Relaxed structures from a DFT study of one H2 molecule in porous organosilicate glass (SiCOH) with two methyl groups to three Si (modelled as Si27C18O45H54)

They can include metastable forms, forms that only their symmetry keeps from distorting, and reference structures, such as a clean host or a free molecule. Many lattices were held, and may come from another functional. Learned potentials proposed many of the starting structures, and made any amorphous part.

A cell of the film with one added H2 (18 C, 56 H, 45 O and 27 Si atoms), relaxed in r2SCAN+rVV10:
146
Lattice="12.8993 0.5674 -0.1927 0.5635 13.8189 0.6323 -0.2116 0.6282 13.1266" pbc="T T T"
H 8.186 2.716 0.028
Si 7.625 0.35 0.215
O 0.845 2.911 0.463
H 3.892 0.462 0.621
O 10.169 6.677 0.575
H 3.272 9.952 0.577
C 7.646 2.103 0.758
O 1.108 12.307 0.816
H 6.64 2.514 0.883
O 7.018 10.698 1.026
O 9.655 13.49 1.063
O 1.972 6.092 1.241
O 0.82 0.62 1.739
H 8.172 2.196 1.714
O 11.022 11.331 1.67
O 7.1 13.288 1.681
Si 0.522 2.195 1.867
H 4.33 11.886 1.888
O 12.415 6.651 1.966
O 11.871 3.051 2.075
Si 10.789 6.619 2.079
Si 10.666 12.85 2.145
Si 6.753 11.78 2.207
O 12.027 13.707 2.197
H 0.932 8.835 2.302
Si 0.743 12.945 2.265
Si 1.06 6.417 2.549
O 10.382 5.172 2.729
C 4.999 11.705 2.736
H 10.51 8.957 2.779
O 1.47 2.817 3.03
H 9.043 8.02 3.085
C 10.136 7.985 3.116
C 1.249 8.156 3.099
H 4.763 10.719 3.15
Si 11.193 3.9 3.291
H 2.287 8.385 3.358
O 7.763 11.416 3.436
H 2.414 11.564 3.416
H 4.793 12.456 3.506
H 0.781 10.927 3.627
C 1.373 11.847 3.592
O 9.997 12.831 3.614
H 7.269 2.829 3.688
O 1.524 5.394 3.732
H 0.629 8.353 3.981
H 5.659 2.209 4.092
O 10.178 2.956 4.109
Si 1.131 3.902 4.202
H 10.439 7.846 4.159
O 12.416 4.383 4.267
C 6.643 2.458 4.504
Si 8.717 12.246 4.459
H 12.603 1.173 4.628
H 1.307 12.328 4.572
H 11.897 13.809 4.872
O 7.847 13.5 5.023
H 2.384 0.542 5.097
H 6.507 3.279 5.216
Si 7.403 1.001 5.332
Si 10.395 1.938 5.376
H 9.864 10.306 5.423
O 1.934 3.547 5.542
C 12.256 14.508 5.632
O 8.977 1.228 5.665
H 3.902 1.078 5.839
C 9.329 11.175 5.817
C 2.844 0.877 6.033
H 8.504 10.82 6.441
H 10.017 11.738 6.457
H 12.533 13.946 6.529
O 6.66 0.705 6.747
Si 2.002 2.376 6.684
O 10.781 2.827 6.676
H 12.276 5.522 6.813
O 0.482 2.011 7.124
H 3.353 13.875 7.387
Si 12.049 3.223 7.608
C 12.182 5.048 7.795
H 8.028 3.32 7.879
O 2.771 3.02 7.957
Si 6.6 1.34 8.242
H 11.294 5.461 8.285
O 5.195 2.133 8.396
H 11.942 12.416 8.48
H 8.961 1.991 8.566
C 7.99 2.493 8.596
H 0.155 4.75 8.591
O 11.805 2.483 9.039
Si 3.834 2.637 9.12
H 10.311 12.38 9.185
C 11.34 12.722 9.342
H 11.338 13.817 9.38
H 4.489 4.958 9.537
H 7.857 2.917 9.598
O 7.191 13.903 9.91
O 3.222 1.41 10.001
C 4.155 4.121 10.159
H 9.492 5.85 10.238
Si 12.034 2.651 10.631
H 3.247 4.433 10.686
O 12.258 10.396 10.749
H 4.934 3.927 10.904
H 8.448 7.093 10.94
Si 12.032 12.016 10.884
O -0.033 3.476 11.049
H 3.594 7.316 11.116
H 7.369 9.143 11.14
H 9.777 3.449 11.187
C 9.12 6.266 11.18
O 0.06 0.884 11.381
H 9.907 1.689 11.351
C 10.428 2.638 11.526
O 11.296 8.059 11.522
O 0.567 12.114 11.457
Si 6.944 13.537 11.455
H 8.532 5.494 11.686
O 7.614 12.102 11.748
O 5.368 13.45 11.798
Si 12.28 9.277 11.922
H 5.82 9.53 11.898
O 1.203 5.579 12.03
Si 4.024 14.349 11.981
C 6.885 9.374 12.094
O 11.006 12.243 12.149
O 2.814 13.279 12.149
Si 10.505 6.828 12.245
C 3.541 7.189 12.201
Si 0.116 4.429 12.343
O 0.882 8.184 12.355
Si 1.221 13.259 12.388
O 7.621 14.693 12.386
O 11.571 5.625 12.506
H 4.179 6.344 12.476
H 10.569 2.742 12.609
H 4.444 2.309 12.723
H 3.946 8.089 12.671
C 3.577 1.645 12.811
Si 1.819 6.91 12.754
H 6.995 8.51 12.756
Si 7.627 10.882 12.824
H 2.683 2.272 12.881
O 9.181 10.609 13.216
O 11.737 9.993 13.292
H 2.488 10.236 13.373
Si 10.664 11.217 13.366

A cell of the film with one added H2 (18 C, 56 H, 45 O and 27 Si atoms), relaxed in r2SCAN+rVV10:
146
Lattice="12.8993 0.5674 -0.1927 0.5635 13.8189 0.6323 -0.2116 0.6282 13.1266" pbc="T T T"
H 8.172 2.729 0.041
Si 7.572 0.368 0.193
O 0.841 2.906 0.431
H 3.768 0.381 0.563
O 10.166 6.66 0.603
C 7.585 2.121 0.736
H 6.578 2.544 0.808
O 1.105 12.271 0.773
O 7.046 10.71 1.049
O 9.605 13.516 1.046
O 1.962 6.091 1.232
O 0.807 0.595 1.684
H 8.056 2.202 1.722
O 10.943 11.337 1.671
O 7.04 13.311 1.655
Si 0.522 2.171 1.826
H 4.304 11.778 1.812
O 12.415 6.64 1.988
O 11.877 3.031 2.051
Si 10.79 6.594 2.105
Si 10.623 12.871 2.12
O 12.005 13.697 2.132
Si 6.719 11.804 2.203
Si 0.721 12.923 2.214
H 0.964 8.814 2.331
Si 1.066 6.394 2.555
O 10.394 5.14 2.749
C 4.955 11.674 2.687
H 4.613 1.173 2.831
H 10.487 8.926 2.813
H 3.948 1.5 2.911
O 1.484 2.777 2.988
C 10.127 7.949 3.15
H 9.033 7.969 3.121
C 1.271 8.125 3.125
H 4.758 10.697 3.139
Si 11.213 3.862 3.285
H 2.312 8.338 3.387
H 2.362 11.5 3.354
H 4.688 12.446 3.415
O 7.708 11.501 3.463
C 1.337 11.822 3.548
H 0.713 10.925 3.607
O 9.967 12.889 3.595
H 7.338 2.954 3.748
O 1.545 5.349 3.713
H 0.654 8.324 4.006
O 10.212 2.905 4.106
Si 1.158 3.853 4.173
H 10.434 7.812 4.192
O 12.446 4.333 4.254
H 5.746 2.605 4.448
H 1.309 12.316 4.522
Si 8.668 12.365 4.452
H 12.654 1.132 4.594
C 6.816 2.664 4.663
O 7.811 13.662 4.947
H 11.944 13.767 4.858
H 2.433 0.455 5.121
Si 7.455 1.083 5.35
Si 10.453 1.889 5.372
H 6.964 3.469 5.392
O 1.979 3.484 5.497
H 9.791 10.462 5.51
C 12.314 14.465 5.612
O 9.046 1.162 5.682
H 3.958 1.029 5.816
C 9.252 11.347 5.862
C 2.905 0.826 6.037
H 8.414 11.015 6.483
H 9.928 11.932 6.493
H 12.607 13.902 6.504
O 6.698 0.734 6.747
Si 2.054 2.333 6.658
O 10.838 2.785 6.666
H 12.302 5.479 6.784
O 0.538 1.966 7.106
H 3.434 13.847 7.419
Si 12.108 3.182 7.593
C 12.233 5.008 7.77
O 2.822 3.006 7.918
H 8.08 3.317 7.951
Si 6.637 1.338 8.255
H 11.351 5.414 8.277
O 5.246 2.153 8.422
H 0.215 4.721 8.548
H 11.798 12.365 8.462
H 9.009 1.96 8.588
C 8.041 2.466 8.639
O 11.865 2.446 9.026
Si 3.851 2.615 9.108
H 10.188 12.345 9.211
C 11.22 12.688 9.333
H 11.219 13.784 9.347
H 4.453 4.934 9.591
H 7.913 2.856 9.655
O 3.227 1.355 9.934
O 7.198 13.878 9.895
C 4.115 4.08 10.188
H 9.472 5.889 10.245
Si 12.057 2.655 10.617
H 3.191 4.369 10.698
O 12.226 10.409 10.762
H 4.879 3.883 10.948
Si 11.96 12.024 10.872
O -0.042 3.501 11.022
H 8.423 7.108 10.983
H 9.787 3.437 11.143
H 3.574 7.367 11.113
C 9.105 6.281 11.199
H 7.285 9.14 11.153
H 9.925 1.679 11.326
O 0.102 0.924 11.413
O 0.481 12.175 11.392
Si 6.932 13.52 11.439
C 10.44 2.633 11.494
O 11.276 8.074 11.55
O 7.008 0.884 11.731
H 8.528 5.493 11.693
O 7.624 12.102 11.761
O 5.352 13.398 11.76
Si 12.264 9.293 11.938
H 5.758 9.586 11.919
Si 4 14.29 11.919
O 1.193 5.596 12.019
C 6.818 9.393 12.109
O 2.787 13.215 12.063
C 3.525 7.221 12.195
O 10.961 12.245 12.158
Si 0.109 4.441 12.325
Si 10.494 6.833 12.264
Si 1.2 13.256 12.347
O 0.866 8.2 12.36
O 11.565 5.63 12.502
H 4.17 6.378 12.456
H 10.574 2.747 12.576
H 4.397 2.22 12.722
Si 1.805 6.925 12.748
H 3.924 8.117 12.68
C 3.513 1.575 12.756
H 2.629 2.221 12.792
H 6.9 8.527 12.773
Si 7.614 10.876 12.831
O 9.167 10.558 13.195
O 11.731 10.012 13.312
Si 10.629 11.21 13.37

A cell of the film with one added H2 (18 C, 56 H, 45 O and 27 Si atoms), relaxed in r2SCAN+rVV10:
146
Lattice="12.8993 0.5674 -0.1927 0.5635 13.8189 0.6323 -0.2116 0.6282 13.1266" pbc="T T T"
H 8.158 2.712 0.026
O 0.855 2.915 0.464
H 3.884 0.43 0.619
O 10.186 6.691 0.582
C 7.609 2.096 0.745
O 1.098 12.303 0.806
Si 8.17 14.163 0.832
H 6.599 2.5 0.854
O 7.03 10.68 1.016
O 9.643 13.498 1.049
O 1.979 6.114 1.246
O 0.808 0.619 1.728
H 8.118 2.189 1.711
H 3.859 3.714 1.707
O 11.002 11.334 1.663
O 7.086 13.271 1.661
H 4.541 4.003 1.791
H 4.323 11.8 1.841
Si 0.521 2.195 1.863
O 12.426 6.668 1.982
O 11.873 3.059 2.075
Si 10.8 6.632 2.088
Si 10.65 12.855 2.132
Si 6.745 11.763 2.191
O 12.014 13.707 2.184
H 0.965 8.843 2.325
Si 0.73 12.945 2.254
Si 1.074 6.425 2.561
O 10.395 5.184 2.738
C 4.987 11.672 2.704
H 10.519 8.967 2.794
O 1.475 2.809 3.027
H 9.045 8.033 3.078
C 10.138 7.995 3.123
C 1.272 8.158 3.123
H 4.77 10.698 3.155
Si 11.202 3.907 3.295
H 2.311 8.377 3.388
O 7.747 11.415 3.43
H 2.401 11.569 3.412
H 4.755 12.448 3.441
H 0.769 10.926 3.614
C 1.359 11.848 3.583
O 9.975 12.842 3.599
H 7.257 2.842 3.684
O 1.542 5.387 3.729
H 0.651 8.359 4.001
H 5.647 2.21 4.071
O 10.185 2.968 4.115
Si 1.144 3.897 4.201
H 10.427 7.851 4.169
O 12.429 4.383 4.268
Si 8.7 12.253 4.448
C 6.626 2.463 4.492
H 12.589 1.163 4.609
H 1.286 12.326 4.563
H 11.881 13.803 4.853
O 7.826 13.503 5.013
H 2.384 0.527 5.107
H 6.479 3.28 5.207
Si 7.388 1.006 5.319
Si 10.388 1.93 5.369
H 9.875 10.328 5.411
O 1.95 3.539 5.538
O 8.963 1.229 5.645
C 12.243 14.497 5.614
H 3.904 1.069 5.841
C 9.322 11.186 5.805
C 2.847 0.868 6.04
H 8.5 10.812 6.422
H 9.996 11.758 6.453
H 12.524 13.931 6.508
O 6.65 0.716 6.738
Si 2.003 2.37 6.683
O 10.772 2.794 6.686
H 12.233 5.506 6.78
O 0.478 2.01 7.106
H 3.359 13.869 7.398
Si 12.045 3.213 7.601
C 12.149 5.042 7.767
H 8.003 3.336 7.906
O 2.762 3.012 7.963
Si 6.593 1.338 8.238
H 11.253 5.443 8.252
O 5.188 2.129 8.403
H 8.955 1.998 8.549
H 11.908 12.405 8.467
C 7.98 2.491 8.603
H 0.116 4.767 8.56
O 11.828 2.485 9.042
Si 3.824 2.627 9.127
H 10.283 12.38 9.183
C 11.313 12.719 9.33
H 11.316 13.814 9.36
H 7.856 2.89 9.616
H 4.479 4.945 9.556
O 7.187 13.892 9.896
O 3.213 1.393 10
C 4.138 4.108 10.172
H 9.509 5.848 10.251
Si 12.055 2.666 10.633
H 3.227 4.421 10.693
O 12.263 10.409 10.746
H 4.91 3.91 10.924
Si 12.018 12.026 10.873
O -0.022 3.498 11.047
H 8.456 7.085 10.952
H 3.607 7.368 11.131
H 7.377 9.133 11.122
H 9.79 3.447 11.179
C 9.136 6.264 11.192
O 0.092 0.912 11.393
H 9.935 1.691 11.361
O 0.544 12.148 11.434
Si 6.941 13.525 11.44
C 10.448 2.646 11.527
O 11.3 8.074 11.521
H 8.558 5.489 11.704
O 7.619 12.096 11.738
O 5.365 13.429 11.784
Si 12.289 9.29 11.919
H 5.826 9.526 11.87
O 1.233 5.586 12.043
Si 4.02 14.325 11.976
C 6.889 9.366 12.073
O 10.997 12.248 12.143
O 2.811 13.252 12.143
C 3.553 7.227 12.214
Si 0.135 4.443 12.346
Si 10.52 6.841 12.252
O 0.887 8.191 12.35
Si 1.217 13.266 12.381
O 7.609 14.688 12.368
O 11.596 5.647 12.515
H 4.2 6.386 12.482
H 10.586 2.761 12.609
H 4.431 2.286 12.729
H 3.947 8.126 12.696
H 6.992 8.501 12.735
C 3.569 1.615 12.81
Si 1.832 6.928 12.76
Si 7.633 10.87 12.809
H 2.671 2.239 12.88
O 9.187 10.593 13.197
O 11.747 10.006 13.29
Si 10.661 11.218 13.358

A cell of the film with one added H2 (18 C, 56 H, 45 O and 27 Si atoms), relaxed in r2SCAN+rVV10:
146
Lattice="12.8993 0.5674 -0.1927 0.5635 13.8189 0.6323 -0.2116 0.6282 13.1266" pbc="T T T"
H 8.183 2.721 0.033
Si 7.611 0.356 0.203
O 0.843 2.912 0.449
H 3.852 0.435 0.609
O 10.159 6.671 0.574
C 7.623 2.109 0.747
H 6.616 2.523 0.847
O 1.104 12.299 0.796
O 7.022 10.695 1.025
O 9.646 13.506 1.051
O 1.953 6.101 1.241
O 0.822 0.615 1.715
H 8.124 2.199 1.717
O 11 11.338 1.666
O 7.089 13.289 1.667
Si 0.521 2.188 1.849
H 4.325 11.815 1.859
O 12.398 6.65 1.976
O 11.87 3.038 2.061
Si 10.773 6.604 2.081
Si 10.656 12.862 2.132
Si 6.747 11.782 2.2
Si 0.739 12.942 2.244
O 12.024 13.709 2.175
H 0.935 8.833 2.313
Si 1.045 6.414 2.553
O 10.373 5.149 2.718
C 4.991 11.696 2.721
H 10.468 8.935 2.796
O 1.469 2.808 3.015
H 9.01 7.98 3.092
C 10.104 7.957 3.126
C 1.238 8.149 3.112
H 4.775 10.728 3.183
Si 11.191 3.881 3.279
H 2.274 8.37 3.385
O 7.756 11.432 3.433
H 2.403 11.557 3.401
H 4.762 12.481 3.45
H 0.767 10.928 3.613
C 1.364 11.845 3.575
O 9.988 12.855 3.601
H 7.305 2.863 3.713
O 1.517 5.383 3.727
H 0.609 8.349 3.987
H 5.684 2.28 4.133
O 10.184 2.93 4.099
Si 1.127 3.888 4.191
H 10.406 7.812 4.169
O 12.412 4.366 4.255
Si 8.711 12.269 4.45
C 6.681 2.497 4.532
H 12.613 1.155 4.62
H 1.299 12.329 4.553
H 11.908 13.789 4.874
O 7.839 13.524 5.01
H 2.393 0.523 5.088
Si 7.414 1.012 5.335
H 6.579 3.311 5.258
Si 10.407 1.919 5.371
H 9.892 10.35 5.411
O 1.933 3.529 5.528
C 12.269 14.49 5.63
O 8.992 1.208 5.672
H 3.913 1.07 5.819
C 9.332 11.203 5.807
H 8.932 5.647 5.921
C 2.857 0.864 6.02
H 9.374 5.073 6.094
H 8.509 10.82 6.418
H 9.999 11.776 6.46
H 12.552 13.931 6.527
O 6.666 0.709 6.745
Si 2.009 2.359 6.671
O 10.792 2.82 6.665
H 12.288 5.502 6.773
O 0.491 1.985 7.114
H 3.376 13.863 7.377
Si 12.063 3.213 7.596
C 12.217 5.038 7.762
O 2.775 3.009 7.943
H 8.023 3.329 7.907
Si 6.603 1.338 8.242
H 11.35 5.469 8.275
O 5.201 2.137 8.395
H 0.211 4.733 8.53
H 11.893 12.405 8.468
H 8.967 1.99 8.562
C 7.994 2.488 8.608
O 11.813 2.485 9.031
Si 3.833 2.63 9.112
H 10.268 12.38 9.186
C 11.299 12.718 9.333
H 11.302 13.813 9.364
H 4.472 4.953 9.536
H 7.864 2.892 9.618
O 7.185 13.896 9.904
O 3.223 1.396 9.985
C 4.138 4.114 10.155
H 9.493 5.856 10.231
Si 12.04 2.662 10.623
H 3.225 4.422 10.677
O 12.244 10.406 10.746
H 4.913 3.924 10.906
H 8.437 7.084 10.943
Si 12.006 12.024 10.874
O -0.036 3.493 11.036
H 3.594 7.36 11.135
H 7.363 9.14 11.135
H 9.778 3.447 11.177
C 9.119 6.263 11.176
H 9.918 1.689 11.348
O 0.075 0.905 11.381
O 0.536 12.141 11.428
Si 6.938 13.532 11.448
C 10.434 2.641 11.518
O 11.278 8.074 11.524
H 8.54 5.482 11.68
O 7.616 12.102 11.747
O 5.362 13.435 11.79
Si 12.27 9.287 11.92
H 5.813 9.535 11.885
O 1.212 5.585 12.027
Si 4.015 14.331 11.965
C 6.876 9.375 12.086
O 10.989 12.248 12.146
O 2.804 13.258 12.12
Si 10.499 6.833 12.243
C 3.534 7.222 12.218
Si 0.118 4.439 12.334
O 0.868 8.188 12.348
Si 1.212 13.264 12.368
O 7.608 14.697 12.374
O 11.577 5.64 12.502
H 4.181 6.383 12.491
H 10.576 2.75 12.6
H 4.427 2.281 12.726
H 3.925 8.123 12.7
H 6.979 8.51 12.75
C 3.555 1.622 12.799
Si 1.81 6.922 12.755
Si 7.623 10.878 12.819
H 2.663 2.255 12.859
O 9.177 10.597 13.207
O 11.735 10.004 13.292
Si 10.652 11.219 13.363

A cell of the film with one added H2 (18 C, 56 H, 45 O and 27 Si atoms), relaxed in r2SCAN+rVV10:
146
Lattice="12.8993 0.5674 -0.1927 0.5635 13.8189 0.6323 -0.2116 0.6282 13.1266" pbc="T T T"
H 8.171 2.698 0.002
O 0.831 2.9 0.439
H 3.827 0.393 0.582
O 10.148 6.657 0.556
C 7.618 2.09 0.726
H 6.613 2.506 0.834
O 1.112 12.278 0.791
Si 8.162 14.154 0.82
O 6.998 10.684 1.002
O 9.632 13.481 1.034
O 1.946 6.096 1.217
O 0.804 0.603 1.706
H 8.13 2.183 1.69
O 10.985 11.313 1.654
O 7.076 13.274 1.658
Si 0.507 2.177 1.84
H 4.31 11.8 1.866
O 12.39 6.638 1.952
O 11.856 3.03 2.052
Si 10.765 6.597 2.062
Si 10.644 12.84 2.114
Si 6.736 11.764 2.185
Si 0.73 12.926 2.234
O 12.013 13.685 2.15
H 0.917 8.826 2.288
Si 1.036 6.407 2.529
O 10.363 5.146 2.708
C 4.984 11.678 2.721
H 10.473 8.931 2.769
O 1.455 2.797 3.006
H 9.007 7.987 3.061
C 10.101 7.956 3.1
C 1.224 8.144 3.087
H 4.772 10.708 3.182
Si 11.18 3.878 3.27
H 2.26 8.367 3.358
O 7.754 11.406 3.409
H 2.394 11.55 3.399
H 4.762 12.46 3.455
H 0.76 10.916 3.609
C 1.354 11.835 3.571
O 9.979 12.838 3.584
H 7.283 2.824 3.676
O 1.509 5.377 3.702
H 0.596 8.342 3.963
H 5.669 2.199 4.054
O 10.172 2.932 4.094
H 10.397 7.814 4.145
Si 1.117 3.886 4.175
O 12.403 4.367 4.242
Si 8.708 12.238 4.432
C 6.646 2.447 4.48
H 1.286 12.32 4.548
H 12.595 1.129 4.6
H 11.881 13.778 4.832
O 7.832 13.482 5.007
H 2.409 0.524 5.062
H 6.5 3.263 5.196
Si 7.396 0.986 5.312
Si 10.393 1.904 5.353
H 9.894 10.312 5.372
O 1.923 3.538 5.515
O 8.971 1.203 5.648
C 12.244 14.468 5.597
H 3.93 1.149 5.725
C 9.334 11.16 5.777
C 2.895 0.892 5.972
H 8.514 10.771 6.387
H 10.002 11.728 6.433
H 12.515 13.897 6.491
Si 2.013 2.357 6.645
O 6.648 0.699 6.726
O 10.794 2.778 6.658
H 12.267 5.476 6.772
O 0.499 1.961 7.08
H 3.486 13.896 7.335
Si 12.071 3.175 7.576
C 12.2 5.002 7.756
O 2.769 3.002 7.927
H 8.002 3.321 7.875
Si 6.593 1.326 8.223
H 11.32 5.408 8.267
H 1.693 12.421 8.263
O 5.19 2.119 8.39
H 8.957 1.989 8.527
H 0.184 4.71 8.533
H 11.835 12.375 8.455
C 7.982 2.482 8.579
O 11.842 2.442 9.014
H 1.703 12.397 9.008
Si 3.817 2.611 9.1
H 10.221 12.383 9.201
C 11.26 12.706 9.326
H 11.282 13.801 9.346
H 4.458 4.93 9.544
H 7.857 2.888 9.589
O 7.188 13.883 9.884
O 3.197 1.373 9.96
C 4.12 4.087 10.156
H 9.479 5.841 10.214
Si 12.042 2.637 10.606
H 3.207 4.392 10.677
O 12.221 10.394 10.73
H 4.893 3.89 10.907
H 8.422 7.066 10.928
Si 11.977 12.011 10.862
O -0.045 3.474 11.024
H 9.771 3.421 11.125
H 3.573 7.337 11.1
H 7.35 9.124 11.118
C 9.105 6.245 11.16
H 9.909 1.664 11.305
O 0.074 0.891 11.391
O 0.506 12.13 11.42
Si 6.928 13.514 11.425
C 10.422 2.617 11.479
O 11.268 8.052 11.502
H 8.528 5.462 11.663
O 7.605 12.084 11.726
O 5.349 13.414 11.753
Si 12.253 9.271 11.899
H 5.796 9.523 11.857
Si 3.997 14.301 11.934
O 1.193 5.573 12.011
C 6.857 9.359 12.066
O 10.965 12.23 12.138
O 2.79 13.222 12.086
Si 10.486 6.815 12.225
C 3.518 7.207 12.184
Si 0.104 4.423 12.321
O 0.854 8.179 12.325
Si 1.201 13.242 12.36
O 7.589 14.676 12.361
O 11.56 5.619 12.486
H 4.165 6.37 12.461
H 10.551 2.73 12.562
H 4.404 2.244 12.707
Si 1.796 6.912 12.731
H 3.911 8.112 12.657
H 6.953 8.495 12.73
C 3.532 1.584 12.774
H 2.64 2.216 12.834
Si 7.604 10.862 12.801
O 9.155 10.576 13.198
O 11.714 9.981 13.274
Si 10.632 11.197 13.351

A cell of the film with one added H2 (18 C, 56 H, 45 O and 27 Si atoms), relaxed in r2SCAN+rVV10:
146
Lattice="12.8993 0.5674 -0.1927 0.5635 13.8189 0.6323 -0.2116 0.6282 13.1266" pbc="T T T"
H 8.194 2.728 0.04
Si 7.623 0.365 0.218
O 0.859 2.927 0.459
H 3.875 0.444 0.622
O 10.184 6.693 0.59
C 7.643 2.117 0.762
O 1.105 12.316 0.804
H 6.637 2.532 0.875
O 7.03 10.709 1.025
O 9.654 13.507 1.067
O 1.986 6.117 1.25
O 0.826 0.631 1.725
H 8.157 2.207 1.725
O 11.018 11.347 1.684
O 7.097 13.3 1.681
Si 0.534 2.206 1.86
H 4.334 11.828 1.869
O 12.43 6.664 1.98
O 11.885 3.064 2.072
Si 10.804 6.63 2.094
Si 10.666 12.869 2.15
Si 6.757 11.79 2.205
O 12.03 13.722 2.194
H 0.959 8.844 2.322
Si 0.745 12.957 2.254
Si 1.076 6.427 2.562
O 10.398 5.181 2.741
C 5.001 11.702 2.728
H 10.526 8.965 2.805
O 1.485 2.82 3.025
H 9.058 8.026 3.108
C 10.152 7.992 3.137
C 1.268 8.162 3.122
H 4.785 10.73 3.183
Si 11.21 3.906 3.295
H 2.305 8.385 3.388
O 7.767 11.434 3.435
H 2.42 11.583 3.409
H 4.775 12.48 3.464
H 0.791 10.933 3.606
C 1.377 11.858 3.58
O 9.997 12.857 3.619
H 7.281 2.852 3.701
O 1.544 5.394 3.735
H 0.644 8.362 3.999
H 5.67 2.225 4.092
O 10.198 2.959 4.112
Si 1.15 3.901 4.202
H 10.456 7.846 4.179
O 12.435 4.384 4.27
C 6.651 2.474 4.51
Si 8.719 12.264 4.461
H 12.612 1.165 4.631
H 1.301 12.332 4.563
H 11.904 13.804 4.877
O 7.845 13.512 5.03
H 2.394 0.534 5.103
H 6.509 3.291 5.227
Si 7.41 1.015 5.336
Si 10.407 1.938 5.378
H 9.886 10.33 5.411
O 1.955 3.54 5.538
C 12.264 14.502 5.635
O 8.985 1.234 5.663
H 3.915 1.065 5.843
C 9.332 11.184 5.812
C 2.855 0.869 6.038
H 12.742 10.971 6.017
H 8.505 10.804 6.418
H 10.003 11.746 6.471
H 12.54 13.941 6.533
H 13.072 10.745 6.644
Si 2.015 2.372 6.683
O 10.792 2.821 6.682
O 6.67 0.723 6.753
H 12.27 5.518 6.787
O 0.493 2.01 7.116
H 3.359 13.868 7.393
Si 12.063 3.225 7.605
C 12.194 5.052 7.775
H 8.024 3.349 7.901
O 2.78 3.017 7.959
Si 6.612 1.355 8.249
H 11.313 5.467 8.276
O 5.206 2.146 8.409
H 11.882 12.428 8.48
H 8.972 2.016 8.559
C 7.999 2.511 8.606
H 0.175 4.761 8.555
O 11.831 2.497 9.043
Si 3.838 2.639 9.127
H 10.265 12.384 9.214
C 11.294 12.731 9.352
H 11.287 13.826 9.387
H 7.872 2.92 9.615
H 4.483 4.96 9.55
O 7.205 13.916 9.914
O 3.228 1.405 10.001
C 4.145 4.123 10.169
H 9.51 5.87 10.251
Si 12.06 2.678 10.633
H 3.234 4.434 10.691
O 12.265 10.425 10.762
H 4.919 3.93 10.92
Si 12.018 12.042 10.887
O -0.021 3.513 11.044
H 8.456 7.103 10.957
H 3.603 7.373 11.13
H 7.393 9.158 11.137
H 9.796 3.456 11.186
C 9.135 6.281 11.194
O 0.104 0.929 11.394
H 9.942 1.698 11.361
O 0.547 12.168 11.432
C 10.454 2.653 11.53
O 11.3 8.089 11.534
Si 6.955 13.548 11.457
H 8.556 5.503 11.7
O 7.057 0.891 11.756
O 7.636 12.118 11.753
O 5.378 13.447 11.795
Si 12.289 9.303 11.934
H 5.837 9.554 11.874
O 1.228 5.603 12.041
Si 4.03 14.34 11.979
C 6.898 9.391 12.084
O 2.82 13.266 12.143
C 3.552 7.239 12.214
O 11.008 12.263 12.165
Si 0.134 4.456 12.346
Si 10.519 6.852 12.258
O 0.888 8.205 12.364
Si 1.226 13.282 12.38
O 11.593 5.655 12.515
H 4.202 6.402 12.485
H 10.595 2.764 12.612
H 4.446 2.29 12.737
H 3.944 8.142 12.69
H 6.994 8.526 12.747
C 3.575 1.631 12.812
Si 1.832 6.938 12.764
Si 7.64 10.894 12.825
H 2.683 2.263 12.874
O 9.192 10.614 13.222
O 11.75 10.016 13.307
Si 10.669 11.232 13.379
